Relaxed point defects in VB (Cmcm)

Each is one defect in a periodic cell, named by the atoms that it adds and removes. Nearby atoms may have rearranged, and its site needn't be the most stable one. Unless it was free, the lattice is the bulk crystal's, which may come from another functional.

Ru in place of one V atom (B48RuV47), relaxed in r2SCAN:
96
Lattice="-6.0611 -8.0039 0 -6.0611 8.0039 0 6.0611 0 -8.8721" pbc="T T T"
Ru 0.003 -6.839 -8.132
B -3.03 -4.499 -8.132
B 0.003 -4.495 -8.132
V -1.512 -2.818 -8.132
V 1.517 -2.818 -8.132
B -4.521 -0.53 -8.132
B -1.513 -0.497 -8.132
B 1.518 -0.497 -8.132
B 4.527 -0.53 -8.132
V -3.036 1.193 -8.132
V 0.003 1.185 -8.132
V 3.04 1.193 -8.132
B -3.026 3.505 -8.132
B 0.003 3.497 -8.132
V -1.51 5.176 -8.132
V 1.515 5.176 -8.132
B -3.031 -3.498 -6.651
B 0.002 -3.495 -6.654
V -3.028 -1.18 -6.655
V 0.003 -1.177 -6.657
V 3.033 -1.18 -6.655
B -1.513 0.504 -6.654
B 1.518 0.504 -6.654
V -1.513 2.821 -6.655
V 1.518 2.821 -6.655
B -3.024 4.506 -6.652
B 0.003 4.502 -6.651
B -1.534 -7.515 -6.638
V -1.525 -5.17 -6.643
V -6.058 -1.188 -6.648
B -4.522 0.489 -6.638
V -4.531 2.834 -6.643
V -3.028 -6.819 -5.175
B -3.034 -4.499 -5.171
B 0.003 -4.501 -5.173
V -4.547 -2.816 -5.176
V -1.513 -2.822 -5.176
B -7.574 -0.502 -5.168
B -4.543 -0.502 -5.168
B -1.512 -0.498 -5.175
B 1.518 -0.498 -5.175
V -6.059 1.186 -5.188
V -3.028 1.185 -5.175
V 0.003 1.185 -5.175
B -3.022 3.505 -5.171
B 0.003 3.5 -5.173
V -4.543 5.182 -5.176
V -1.508 5.188 -5.176
V -4.544 -5.181 -3.697
V -1.511 -5.181 -3.694
B -6.058 -3.497 -3.694
B -3.028 -3.495 -3.696
V -6.058 -1.179 -3.693
V -3.028 -1.177 -3.696
V 0.003 -1.179 -3.699
B -7.57 0.506 -3.695
B -4.547 0.506 -3.695
B -1.509 0.506 -3.697
B 1.514 0.506 -3.697
V -4.544 2.823 -3.694
V -1.511 2.823 -3.697
B -6.058 4.506 -3.698
B -3.028 4.509 -3.696
V -3.028 6.827 -3.696
B -6.058 -4.501 -2.218
B -3.022 -4.499 -2.221
V -7.574 -2.822 -2.216
V -4.543 -2.822 -2.216
V -1.508 -2.816 -2.216
B -7.574 -0.498 -2.217
B -4.543 -0.498 -2.217
B -1.513 -0.502 -2.224
V -9.089 1.185 -2.217
V -6.058 1.185 -2.216
V -3.028 1.185 -2.217
V 0.003 1.186 -2.203
B -6.058 3.5 -2.218
B -3.034 3.505 -2.221
V -4.547 5.188 -2.216
B -4.543 7.502 -2.224
B -10.583 0.489 -0.754
B -1.534 0.489 -0.754
V -7.586 -5.17 -0.748
V -4.531 -5.17 -0.748
B -6.059 -3.495 -0.738
B -3.024 -3.498 -0.74
V -9.089 -1.18 -0.737
V -6.058 -1.177 -0.735
V -3.028 -1.18 -0.737
B -7.574 0.504 -0.738
B -4.543 0.504 -0.738
V -7.574 2.821 -0.737
V -4.543 2.821 -0.737
B -6.058 4.502 -0.741
B -3.031 4.506 -0.74
V -6.058 6.816 -0.744
